Relaxed structures from a DFT study of an N vacancy near the interface of Si3N4 on the polar faces of GaN

They can include metastable forms and reference structures, such as a clean host or a free molecule. Learned potentials proposed many of the starting structures, and made any amorphous part.

A reaction's end (Ga75H22N145Si50, charge +2), relaxed in r2SCAN:
292
Lattice="11.4786 0 0 -0.4415 11.4701 0 -0.2932 -0.2245 23.9293" pbc="T T T"
H 7.236 10.303 0.027
N 10.157 1.227 0.447
N 0.029 6.623 0.551
N 9.181 4.397 0.687
N 6.99 1.962 0.807
N 3.835 2.709 0.84
N 0.76 3.559 0.838
N 6.126 4.977 0.763
N 2.163 8.853 0.831
N 10.534 9.629 0.79
N 4.299 11.088 0.784
N 1.682 0.427 0.855
N 3.054 5.77 0.876
N 8.3 7.35 0.935
N 5.259 8.076 0.892
N 7.414 10.401 1.016
Ga 8.737 2.491 1.236
Ga 10.131 7.83 1.335
Ga 9.227 10.971 1.303
Ga 6.522 0.269 1.439
Ga 3.372 0.898 1.447
Ga 0.397 1.675 1.351
Ga 5.685 3.168 1.395
Ga 10.947 4.865 1.406
Ga 7.84 5.549 1.445
Ga 4.752 6.258 1.401
Ga 1.782 7.025 1.35
Ga 0.838 10.176 1.376
Ga 2.579 4.076 1.456
Ga 6.991 8.613 1.548
Ga 3.913 9.336 1.484
N 0.351 1.731 3.341
N 8.793 2.492 3.271
N 10.964 4.818 3.337
N 10.099 7.835 3.326
N 9.216 10.928 3.303
N 6.529 0.188 3.402
N 3.469 0.94 3.407
N 5.648 3.251 3.365
N 2.566 3.994 3.406
N 7.868 5.535 3.377
N 4.813 6.312 3.382
N 1.694 7.085 3.353
N 3.903 9.359 3.411
N 0.808 10.115 3.368
N 6.994 8.608 3.464
Ga 7.007 1.988 3.942
Ga 10.526 9.645 3.946
Ga 1.679 0.444 3.975
Ga 10.088 1.229 3.984
Ga 3.897 2.726 4.015
Ga 0.803 3.495 3.983
Ga 9.206 4.252 3.962
Ga 6.091 5.017 4.003
Ga 3.025 5.796 3.962
Ga -0.043 6.579 3.974
Ga 8.327 7.318 3.973
Ga 5.218 8.077 4.044
Ga 2.12 8.858 4.011
Ga 7.45 10.425 3.994
Ga 4.341 11.152 4.046
N 7.002 1.978 5.926
N 9.21 4.26 5.926
N 3.018 5.797 5.942
N 1.681 0.44 5.966
N 10.092 1.204 5.964
N 3.895 2.734 5.974
N 0.808 3.495 5.95
N 6.104 5.021 5.954
N -0.059 6.555 5.962
N 8.32 7.324 5.956
N 5.221 8.09 5.989
N 2.123 8.871 5.974
N 10.521 9.62 5.968
N 7.457 10.408 5.962
N 4.342 11.152 5.998
Ga 10.09 7.829 6.384
Ga 7.868 5.518 6.535
Ga 6.556 0.205 6.591
Ga 3.446 0.958 6.606
Ga 0.379 1.719 6.614
Ga 8.754 2.476 6.568
Ga 5.665 3.23 6.577
Ga 2.576 4.014 6.587
Ga 10.973 4.752 6.567
Ga 4.78 6.292 6.583
Ga 1.726 7.082 6.57
Ga 6.987 8.631 6.553
Ga 3.892 9.37 6.602
Ga 0.81 10.141 6.616
Ga 9.209 10.902 6.609
N 8.747 2.498 8.528
N 5.664 3.231 8.533
N 10.982 4.77 8.527
N 7.873 5.545 8.481
N 4.787 6.291 8.537
N 1.705 7.101 8.521
H 10.054 7.626 8.456
N 7.01 8.635 8.507
N 3.885 9.357 8.548
N 6.556 0.186 8.56
N 3.458 0.967 8.568
N 0.386 1.719 8.599
N 2.573 4.019 8.553
N 0.81 10.139 8.607
N 9.219 10.897 8.588
Ga 9.195 4.288 9.132
Ga 8.185 7.292 9.14
Ga 5.214 8.083 9.14
Ga 10.071 1.274 9.206
Ga 6.982 1.975 9.192
Ga 3.902 2.753 9.218
Ga 6.103 4.997 9.159
Ga 3.026 5.79 9.199
Ga 0.037 6.484 9.156
Ga 2.143 8.861 9.247
Ga 7.439 10.404 9.217
Ga 4.326 11.141 9.182
Ga 1.748 0.479 9.292
Ga 0.847 3.494 9.251
Ga 10.635 10.04 9.492
N 9.198 4.35 11.045
N -0.072 6.658 11.029
N 8.369 7.395 11.005
N 10.059 1.249 11.141
N 6.145 4.994 11.102
N 3.001 5.811 11.137
N 5.255 8.052 11.068
N 4.278 11.099 11.113
N 6.992 1.97 11.154
N 3.898 2.766 11.168
N 0.826 3.537 11.238
N 2.151 8.843 11.189
N 7.433 10.406 11.173
N 1.717 0.434 11.26
N 10.561 9.788 11.387
Ga 6.468 0.171 11.731
Ga 8.766 2.576 11.708
Ga 10.955 4.868 11.667
Ga 7.873 5.621 11.726
Ga 4.798 6.258 11.713
Ga 10.099 7.917 11.741
Ga 6.996 8.603 11.713
Ga 5.667 3.223 11.791
Ga 1.687 7.064 11.827
Ga 3.947 9.291 11.768
Ga 3.493 0.976 11.876
Ga 0.352 1.718 11.865
Ga 2.608 4.058 11.937
Ga 9.089 11.045 11.959
Ga 0.982 10.126 12.079
H 3.699 1.106 13.445
H 0.213 1.497 13.394
N 8.955 2.958 13.55
N 6.111 0.017 13.558
N 10.803 5.21 13.579
N 8.095 5.785 13.623
N 5.02 6.104 13.598
N 10.003 7.828 13.62
N 6.992 8.277 13.581
N 1.403 7.138 13.731
N 4.068 8.687 13.74
N 2.956 4.285 13.798
N 9.039 -0.007 13.944
N 5.586 3.137 13.866
H -0.006 4.543 14.009
N 1.58 9.822 13.97
H 6.557 3.392 14.088
Si 9.159 4.58 14.087
H 4.272 9.619 14.137
Si 8.407 7.428 14.157
Si 5.502 7.61 14.201
Si -0.212 6.844 14.274
Si 4.56 4.653 14.365
H 0.456 2.658 14.458
Si 2.395 8.335 14.492
H 9.338 10.973 14.511
Si 5.619 1.341 14.607
Si 6.965 11.18 14.633
Si 8.846 1.731 14.727
N 0.554 3.413 15.139
N 7.274 1.379 15.292
Si 2.18 3.909 15.271
Si 0.898 10.603 15.266
N 1.524 0.809 15.506
N 9.212 4.331 15.748
N 10.672 10.645 15.678
N 3.376 2.74 15.841
N 4.665 0.461 15.906
N 10.111 1.841 15.909
N 5.7 7.65 15.904
N 8.475 7.862 15.854
N 6.594 10.171 15.928
N -0.384 6.791 16.013
N 4.715 4.834 16.089
Si 10.625 3.464 16.179
N 2.811 8.039 16.167
Si -0.097 0.804 16.295
Si 3.026 1.18 16.282
H 9.038 5.109 16.372
N 1.957 5.26 16.393
Si 7.044 8.587 16.452
Si 9.808 7.583 16.906
Si 4.381 7.924 16.906
N 1.29 10.02 16.895
Si 5.276 10.862 16.93
Si 4.543 3.341 16.987
H 6.441 2.073 17.085
Si 3.449 5.393 17.207
Si 0.506 5.752 17.159
Si -0.364 10.192 17.304
N 4.25 9.574 17.528
N 11.083 4.209 17.616
Si 2.513 9.165 17.612
N 5.699 2.361 17.727
H 6.814 6.039 17.839
N 2.595 1.351 17.925
N 10.302 8.912 17.944
N -0.14 0.311 18.007
N 9.399 6.427 18.087
N 4.067 6.697 18.104
N 6.855 0.115 18.177
N 3.495 3.999 18.197
N 7.089 8.762 18.158
H 2.058 0.605 18.343
N 0.607 6.747 18.59
H 8.733 2.137 18.682
Si 7.928 5.983 18.798
Si 2.674 2.726 18.939
Si 7.374 10.356 18.889
N 9.65 2.2 19.119
Si 10.066 3.88 19.058
Si 5.912 1.268 19.16
N 8.359 4.419 19.34
N 2.111 8.846 19.34
Si 10.364 0.679 19.423
Si 10.569 6.506 19.376
N 8.982 10.667 19.507
Si 6.505 8.117 19.726
Si 10.111 9.29 19.652
Si 4.28 6.27 19.832
Si 1.608 7.263 19.947
N 4.98 -0.078 19.956
N 1.302 3.021 19.969
N 3.822 2.289 20.116
N 10.934 4.973 20.08
N 5.43 4.894 20.172
N 2.567 5.854 20.274
N 7.5 6.853 20.251
N 9.899 7.763 20.322
N 4.896 7.917 20.277
N 6.644 9.746 20.324
N 6.406 2.465 20.377
Si 7.118 4.031 20.438
N 2.144 0.313 20.508
Si 1.131 4.648 20.616
N -0.026 9.881 20.605
Si 1.719 10.058 20.589
Si 3.778 0.731 20.797
Si 4.899 3.359 20.758
Si 4.782 9.726 20.809
N 10.991 0.929 21.137
Si 1.132 1.59 21.055
H -0.386 10.694 21.121
Si 8.694 7.366 21.475
H 0.165 8.228 21.526
N 0.706 7.363 21.568
N 3.138 9.868 21.684
Si 7.262 10.085 21.923
N 8.364 0.278 22.148
N 7.362 4.298 22.178
N 0.777 4.823 22.328
N 8.206 8.736 22.336
N 4.514 3.632 22.416
N 9.547 6.02 22.37
N 5.532 10.138 22.414
H 7.558 0.826 22.471
N 4.078 0.933 22.476
Si 9.803 1.253 22.49
N 1.674 2.29 22.543
N 10.119 3.027 22.524
H 5.492 6.122 22.568
Si -0.163 6.23 22.644
Si 8.968 4.39 22.834
Si 5.784 4.721 22.936
Si 3.426 2.399 23.044
Si 0.38 3.344 23.04
Si 4.051 10.82 22.958
H 1.927 8.63 23.737
H 10.167 9.385 23.697
H 5.005 7.91 23.801
H 7.955 7.285 23.852

A reaction's end (Ga75H22N145Si50, charge +2), relaxed in r2SCAN:
292
Lattice="11.4786 0 0 -0.4415 11.4701 0 -0.2932 -0.2245 23.9293" pbc="T T T"
H 7.222 10.3 0.024
N 10.153 1.223 0.442
N 0.024 6.619 0.552
N 9.176 4.394 0.687
N 1.678 0.422 0.848
N 6.982 1.958 0.803
N 3.831 2.706 0.839
N 0.755 3.555 0.837
N 6.12 4.975 0.761
N 2.157 8.848 0.831
N 10.528 9.625 0.785
N 4.294 11.085 0.783
N 3.047 5.769 0.879
N 8.293 7.348 0.93
N 5.253 8.073 0.888
N 7.406 10.398 1.012
Ga 8.73 2.485 1.23
Ga 0.392 1.668 1.344
Ga 10.124 7.827 1.332
Ga 9.22 10.966 1.299
Ga 6.516 0.266 1.439
Ga 3.367 0.894 1.445
Ga 5.68 3.165 1.394
Ga 10.942 4.862 1.406
Ga 7.832 5.548 1.441
Ga 4.747 6.256 1.399
Ga 1.774 7.022 1.353
Ga 0.831 10.172 1.372
Ga 2.575 4.072 1.452
Ga 6.984 8.61 1.545
Ga 3.907 9.333 1.481
N 0.343 1.72 3.332
N 8.784 2.481 3.261
N 10.955 4.811 3.34
N 10.091 7.829 3.32
N 9.208 10.92 3.298
N 6.52 0.181 3.4
N 3.461 0.933 3.405
N 5.641 3.246 3.364
N 2.562 3.988 3.402
N 7.857 5.531 3.369
N 4.805 6.308 3.38
N 1.682 7.079 3.36
N 3.896 9.353 3.409
N 0.799 10.108 3.363
N 6.985 8.603 3.459
Ga 6.997 1.981 3.939
Ga 9.187 4.242 3.945
Ga 10.517 9.636 3.947
Ga 1.671 0.436 3.972
Ga 10.08 1.221 3.977
Ga 3.891 2.719 4.014
Ga 0.8 3.483 3.967
Ga 6.082 5.013 4.002
Ga 3.019 5.789 3.956
Ga -0.058 6.577 3.975
Ga 8.32 7.314 3.971
Ga 5.211 8.072 4.045
Ga 2.113 8.856 4.006
Ga 7.442 10.418 3.992
Ga 4.332 11.145 4.045
N 6.987 1.967 5.922
N 0.811 3.47 5.931
N 9.18 4.242 5.904
N 3.014 5.788 5.938
N 8.303 7.316 5.94
N 1.675 0.429 5.963
N 10.083 1.199 5.957
N 3.886 2.727 5.972
N 6.091 5.015 5.953
N -0.071 6.537 5.98
N 5.21 8.083 5.991
N 2.118 8.868 5.97
N 10.514 9.616 5.957
N 7.448 10.4 5.959
N 4.332 11.144 5.998
Ga 10.052 7.843 6.447
Ga 10.948 4.688 6.513
Ga 7.854 5.514 6.533
Ga 6.545 0.195 6.59
Ga 3.438 0.952 6.607
Ga 0.372 1.703 6.612
Ga 8.737 2.46 6.564
Ga 5.656 3.224 6.577
Ga 2.569 4.007 6.585
Ga 4.772 6.286 6.59
Ga 1.743 7.08 6.553
Ga 6.979 8.621 6.555
Ga 3.885 9.364 6.608
Ga 0.8 10.134 6.616
Ga 9.201 10.896 6.602
N 8.735 2.483 8.523
N 5.655 3.229 8.533
N 2.561 4.023 8.549
N 10.947 4.772 8.484
N 7.852 5.542 8.477
N 4.744 6.288 8.545
Ga -0.324 6.683 8.512
N 1.601 7.091 8.532
N 7.02 8.616 8.509
N 6.545 0.175 8.559
N 3.45 0.965 8.568
N 0.379 1.732 8.595
N 3.872 9.34 8.555
N 0.812 10.146 8.607
N 9.215 10.891 8.581
Ga 9.177 4.279 9.114
Ga 8.27 7.296 9.111
Ga 5.219 8.071 9.141
Ga 10.071 1.263 9.199
Ga 6.972 1.968 9.188
Ga 3.89 2.755 9.214
Ga 0.825 3.531 9.229
Ga 6.085 5.004 9.155
Ga 2.956 5.801 9.203
Ga 2.12 8.843 9.249
Ga 7.435 10.393 9.209
Ga 4.313 11.132 9.18
Ga 1.733 0.483 9.29
Ga 10.619 9.974 9.457
H 0.442 6.827 10.276
N 9.215 4.354 11.03
N 8.397 7.396 10.999
N 10.064 1.251 11.134
N 6.159 4.992 11.099
N 3.011 5.811 11.149
N 5.265 8.051 11.07
N 4.282 11.099 11.113
N 6.998 1.969 11.151
N 3.903 2.766 11.165
N 0.837 3.534 11.22
N -0.002 6.673 11.177
N 2.159 8.827 11.205
N 7.438 10.403 11.167
N 1.724 0.433 11.26
N 10.571 9.794 11.375
Ga 10.976 4.853 11.645
Ga 6.474 0.169 11.727
Ga 8.773 2.579 11.699
Ga 7.889 5.626 11.713
Ga 4.818 6.253 11.708
Ga 7.011 8.597 11.705
Ga 5.674 3.223 11.787
Ga 10.104 7.947 11.758
Ga 3.958 9.294 11.767
Ga 3.498 0.976 11.874
Ga 0.357 1.718 11.854
Ga 2.616 4.05 11.934
Ga 9.095 11.049 11.945
Ga 1.784 7.064 11.954
Ga 0.99 10.127 12.075
H 3.708 1.11 13.443
H 0.221 1.518 13.386
N 8.964 2.962 13.541
N 6.115 0.016 13.555
N 10.817 5.216 13.567
N 8.108 5.789 13.613
N 5.025 6.109 13.598
N 10.017 7.832 13.632
N 7.001 8.278 13.58
N 2.958 4.29 13.797
N 1.432 7.138 13.81
N 4.078 8.694 13.751
N 9.045 -0.003 13.938
N 5.589 3.14 13.864
H 0.004 4.545 13.997
N 1.59 9.829 13.978
H 6.56 3.395 14.086
Si 9.172 4.584 14.077
H 4.292 9.63 14.134
Si 8.416 7.429 14.159
Si 5.51 7.613 14.204
Si -0.202 6.844 14.292
Si 4.564 4.656 14.364
H 0.463 2.663 14.461
Si 2.413 8.358 14.532
H 9.343 10.977 14.503
Si 5.623 1.343 14.603
Si 6.972 11.183 14.63
Si 8.853 1.735 14.72
N 0.559 3.419 15.141
N 7.279 1.384 15.285
Si 2.184 3.915 15.274
Si 0.902 10.611 15.27
N 1.526 0.817 15.507
N 9.22 4.337 15.739
N 10.677 10.648 15.681
N 3.381 2.744 15.841
N 4.671 0.465 15.905
N 10.114 1.846 15.906
N 5.705 7.656 15.908
N 8.48 7.862 15.857
N 6.603 10.177 15.928
N -0.385 6.787 16.024
N 4.719 4.838 16.089
Si 10.629 3.469 16.177
N 2.822 8.05 16.196
Si -0.095 0.808 16.296
Si 3.029 1.185 16.281
H 9.04 5.114 16.363
N 1.963 5.263 16.4
Si 7.051 8.592 16.453
Si 9.81 7.584 16.913
Si 4.396 7.932 16.924
N 1.297 10.029 16.901
Si 5.285 10.87 16.932
Si 4.548 3.344 16.988
H 6.446 2.076 17.086
Si 3.457 5.398 17.211
Si 0.51 5.751 17.167
Si -0.358 10.196 17.308
N 4.262 9.585 17.541
N 11.083 4.21 17.619
Si 2.523 9.177 17.623
N 5.703 2.363 17.727
H 6.816 6.04 17.84
N 2.599 1.355 17.925
N 10.309 8.913 17.947
N -0.139 0.315 18.008
N 9.401 6.429 18.093
N 4.082 6.696 18.111
N 6.863 0.122 18.179
N 3.501 4.002 18.198
N 7.093 8.765 18.159
H 2.062 0.609 18.343
N 0.609 6.748 18.597
H 8.733 2.138 18.684
Si 7.929 5.984 18.801
Si 2.678 2.73 18.939
Si 7.379 10.359 18.891
N 9.649 2.201 19.121
Si 10.066 3.881 19.06
Si 5.916 1.271 19.162
N 8.36 4.42 19.342
N 2.115 8.848 19.345
Si 10.365 0.681 19.424
Si 10.57 6.507 19.381
N 8.986 10.667 19.508
Si 6.507 8.12 19.728
Si 10.115 9.292 19.655
Si 4.285 6.272 19.838
N 4.983 -0.075 19.958
N 1.306 3.023 19.969
Si 1.611 7.265 19.951
N 3.824 2.291 20.116
N 10.934 4.972 20.083
N 5.433 4.895 20.177
N 2.571 5.856 20.278
N 7.502 6.854 20.254
N 9.901 7.765 20.326
N 4.9 7.919 20.282
N 6.646 9.748 20.325
N 6.407 2.466 20.379
Si 7.118 4.032 20.44
N 2.147 0.314 20.506
Si 1.133 4.649 20.618
N -0.023 9.882 20.609
Si 1.721 10.06 20.593
Si 3.78 0.733 20.797
Si 4.9 3.36 20.76
Si 4.785 9.728 20.811
N 10.992 0.931 21.137
Si 1.133 1.591 21.053
H -0.384 10.696 21.124
Si 8.695 7.367 21.477
H 0.167 8.229 21.53
N 0.707 7.363 21.572
N 3.139 9.869 21.685
Si 7.263 10.087 21.924
N 8.363 0.28 22.143
N 7.361 4.299 22.18
N 0.777 4.823 22.329
N 8.207 8.739 22.336
N 4.511 3.632 22.416
N 9.546 6.02 22.371
N 5.533 10.139 22.415
H 7.555 0.83 22.46
N 4.078 0.933 22.475
Si 9.801 1.253 22.488
N 1.672 2.29 22.542
N 10.118 3.027 22.523
H 5.489 6.122 22.57
Si -0.164 6.229 22.645
Si 8.967 4.39 22.834
Si 5.78 4.721 22.936
Si 3.425 2.398 23.043
Si 0.377 3.343 23.039
Si 4.05 10.82 22.958
H 1.921 8.621 23.737
H 10.158 9.381 23.692
H 7.948 7.285 23.848
H 4.999 7.906 23.797

A reaction's end (Ga75H22N145Si50, charge +2), relaxed in HSE06:
292
Lattice="11.4786 0 0 -0.4415 11.4701 0 -0.2932 -0.2245 23.9293" pbc="T T T"
H 7.239 10.301 0.026
N 10.159 1.227 0.447
N 0.026 6.623 0.545
N 9.182 4.398 0.684
N 6.992 1.962 0.828
N 3.836 2.709 0.836
N 0.76 3.559 0.833
N 6.127 4.978 0.758
N 2.162 8.854 0.837
N 10.534 9.629 0.799
N 4.302 11.085 0.778
N 1.683 0.427 0.876
N 3.053 5.771 0.898
N 8.302 7.352 0.938
N 5.261 8.076 0.899
N 7.415 10.4 1.015
Ga 8.74 2.492 1.237
Ga 10.132 7.83 1.341
Ga 9.226 10.971 1.306
Ga 6.523 0.265 1.441
Ga 3.378 0.898 1.445
Ga 0.398 1.677 1.352
Ga 5.685 3.171 1.396
Ga 10.949 4.866 1.4
Ga 7.84 5.55 1.441
Ga 4.754 6.257 1.404
Ga 1.778 7.026 1.351
Ga 0.838 10.176 1.385
Ga 2.578 4.072 1.456
Ga 3.913 9.336 1.487
Ga 6.993 8.614 1.552
N 0.35 1.732 3.343
N 8.796 2.493 3.273
N 10.964 4.818 3.333
N 10.1 7.835 3.333
N 9.216 10.929 3.306
N 6.53 0.185 3.405
N 3.473 0.939 3.407
N 5.648 3.253 3.367
N 2.566 3.992 3.408
N 7.869 5.534 3.374
N 4.815 6.312 3.386
N 1.692 7.086 3.355
N 3.903 9.359 3.414
N 0.808 10.114 3.375
N 6.995 8.609 3.468
Ga 7.007 1.988 3.937
Ga 10.525 9.648 3.948
Ga 1.681 0.446 3.971
Ga 10.088 1.23 3.986
Ga 3.898 2.725 4.016
Ga 0.803 3.495 3.983
Ga 9.207 4.253 3.961
Ga 6.093 5.017 4.004
Ga 3.026 5.795 3.958
Ga -0.041 6.576 3.975
Ga 8.325 7.317 3.974
Ga 5.218 8.077 4.046
Ga 2.12 8.857 4.014
Ga 7.451 10.425 3.998
Ga 4.342 11.151 4.048
N 7.003 1.977 5.925
N 9.211 4.261 5.926
N 3.018 5.797 5.941
N 1.682 0.44 5.966
N 10.092 1.204 5.966
N 3.896 2.733 5.974
N 0.808 3.495 5.951
N 6.106 5.021 5.955
N -0.059 6.554 5.964
N 8.32 7.324 5.958
N 5.222 8.09 5.992
N 2.123 8.87 5.977
N 10.521 9.621 5.969
N 7.458 10.407 5.966
N 4.343 11.151 6
Ga 10.09 7.83 6.368
Ga 7.87 5.518 6.537
Ga 6.556 0.204 6.591
Ga 3.447 0.957 6.606
Ga 0.38 1.719 6.613
Ga 8.754 2.476 6.567
Ga 5.667 3.229 6.575
Ga 2.576 4.014 6.585
Ga 10.973 4.752 6.567
Ga 4.78 6.29 6.582
Ga 1.726 7.08 6.571
Ga 6.988 8.63 6.555
Ga 3.892 9.369 6.604
Ga 0.81 10.141 6.615
Ga 9.209 10.902 6.611
N 8.747 2.498 8.528
N 5.665 3.229 8.533
N 10.982 4.77 8.528
N 7.873 5.544 8.483
N 4.788 6.289 8.538
N 1.705 7.099 8.523
H 10.056 7.642 8.47
N 7.01 8.633 8.51
N 3.885 9.356 8.55
N 6.557 0.184 8.562
N 3.46 0.965 8.568
N 0.386 1.717 8.598
N 2.574 4.019 8.552
N 0.808 10.137 8.607
N 9.22 10.896 8.591
Ga 9.195 4.287 9.133
Ga 8.177 7.288 9.145
Ga 5.212 8.082 9.141
Ga 10.07 1.273 9.203
Ga 6.982 1.974 9.191
Ga 3.902 2.752 9.216
Ga 0.848 3.492 9.248
Ga 6.103 4.995 9.159
Ga 3.028 5.788 9.199
Ga 0.043 6.477 9.162
Ga 2.141 8.86 9.246
Ga 7.439 10.403 9.22
Ga 4.327 11.139 9.182
Ga 1.748 0.477 9.287
Ga 10.634 10.038 9.494
N 9.199 4.347 11.046
N -0.073 6.654 11.031
N 8.367 7.391 11.007
N 10.058 1.246 11.138
N 6.146 4.989 11.103
N 3.001 5.81 11.138
N 5.254 8.047 11.07
N 4.281 11.092 11.114
N 6.992 1.968 11.153
N 3.897 2.764 11.166
N 0.827 3.537 11.233
N 2.149 8.84 11.188
N 7.433 10.402 11.177
N 1.716 0.429 11.254
N 10.558 9.784 11.387
Ga 6.468 0.17 11.732
Ga 8.766 2.573 11.707
Ga 10.955 4.864 11.668
Ga 7.873 5.617 11.728
Ga 4.799 6.252 11.715
Ga 10.096 7.912 11.743
Ga 6.995 8.598 11.717
Ga 5.665 3.219 11.79
Ga 1.685 7.062 11.829
Ga 3.944 9.284 11.766
Ga 3.493 0.971 11.87
Ga 0.353 1.717 11.855
Ga 2.61 4.056 11.935
Ga 9.089 11.045 11.959
Ga 0.98 10.123 12.076
H 3.692 1.1 13.443
H 0.216 1.499 13.391
N 8.955 2.956 13.548
N 6.116 0.032 13.562
N 10.807 5.204 13.582
N 8.098 5.777 13.623
N 5.023 6.093 13.6
N 9.997 7.818 13.621
N 6.988 8.265 13.584
N 1.395 7.142 13.732
N 4.064 8.677 13.739
N 2.953 4.285 13.799
N 9.038 0 13.95
N 5.582 3.131 13.873
H -0.008 4.539 14.014
N 1.578 9.82 13.97
H 6.55 3.389 14.093
Si 9.165 4.576 14.085
H 4.272 9.605 14.138
Si 8.403 7.417 14.16
Si 5.499 7.6 14.201
Si -0.217 6.84 14.275
Si 4.554 4.645 14.37
H 0.465 2.652 14.473
Si 2.391 8.335 14.493
H 9.335 10.984 14.517
Si 5.625 1.35 14.614
Si 6.965 11.191 14.639
Si 8.851 1.735 14.731
N 0.559 3.411 15.147
N 7.278 1.384 15.299
Si 2.182 3.916 15.277
Si 0.903 10.603 15.269
N 1.53 0.808 15.51
N 9.216 4.325 15.744
N 10.679 10.651 15.677
N 3.377 2.746 15.841
N 4.669 0.473 15.906
N 10.12 1.843 15.907
N 5.698 7.65 15.903
N 8.471 7.858 15.855
N 6.592 10.174 15.927
N -0.391 6.787 16.012
N 4.704 4.835 16.093
Si 10.629 3.465 16.178
N 2.811 8.04 16.168
Si -0.088 0.805 16.294
Si 3.03 1.186 16.283
H 9.041 5.099 16.37
N 1.951 5.261 16.4
Si 7.041 8.589 16.446
Si 9.806 7.581 16.905
Si 4.382 7.928 16.905
N 1.289 10.02 16.894
Si 5.276 10.867 16.929
Si 4.536 3.343 16.991
H 6.427 2.064 17.087
Si 3.443 5.396 17.21
Si 0.496 5.752 17.16
Si -0.363 10.194 17.302
N 4.246 9.577 17.518
N 11.077 4.216 17.616
Si 2.514 9.163 17.606
N 5.686 2.355 17.726
H 6.814 6.047 17.845
N 2.593 1.36 17.923
N 10.3 8.912 17.937
N -0.138 0.312 18.005
N 9.403 6.426 18.089
N 4.065 6.701 18.103
N 6.843 0.119 18.177
N 3.496 4.004 18.203
N 7.084 8.768 18.154
H 2.06 0.612 18.34
N 0.604 6.751 18.586
H 8.727 2.148 18.722
Si 7.932 5.988 18.802
Si 2.679 2.727 18.943
Si 7.369 10.361 18.883
N 9.66 2.209 19.116
Si 10.068 3.889 19.056
Si 5.895 1.275 19.16
N 8.362 4.425 19.345
N 2.114 8.845 19.333
Si 10.368 0.682 19.421
Si 10.57 6.512 19.378
N 8.98 10.672 19.496
Si 10.108 9.295 19.641
Si 6.504 8.121 19.72
Si 4.279 6.275 19.827
Si 1.606 7.264 19.938
N 4.981 -0.078 19.956
N 1.312 3.028 19.973
N 3.833 2.28 20.11
N 10.939 4.978 20.079
N 5.429 4.899 20.181
N 7.5 6.856 20.25
N 2.566 5.859 20.27
N 9.894 7.771 20.319
N 4.897 7.922 20.27
N 6.644 9.748 20.319
N 6.405 2.475 20.369
Si 7.113 4.043 20.438
N 2.143 0.316 20.501
Si 1.134 4.657 20.614
N -0.024 9.886 20.586
Si 1.721 10.06 20.576
Si 3.776 0.722 20.8
Si 4.901 3.357 20.758
Si 4.785 9.732 20.803
N 10.995 0.931 21.137
Si 1.135 1.596 21.052
H -0.381 10.698 21.103
N 0.695 7.359 21.549
Si 8.691 7.369 21.471
H 0.149 8.219 21.498
N 3.141 9.881 21.67
Si 7.265 10.084 21.917
N 8.373 0.272 22.149
N 7.363 4.299 22.177
N 0.777 4.825 22.325
N 8.2 8.734 22.334
H 7.564 0.826 22.444
N 4.515 3.627 22.414
N 9.544 6.021 22.365
N 5.534 10.139 22.405
N 4.074 0.931 22.476
Si 9.809 1.251 22.494
N 1.675 2.293 22.541
N 10.121 3.026 22.526
H 5.485 6.117 22.564
Si -0.17 6.228 22.634
Si 8.969 4.39 22.832
Si 5.783 4.718 22.93
Si 3.426 2.398 23.04
Si 0.379 3.345 23.036
Si 4.054 10.821 22.951
H 1.925 8.635 23.746
H 10.169 9.385 23.709
H 5.008 7.909 23.81
H 7.962 7.292 23.857
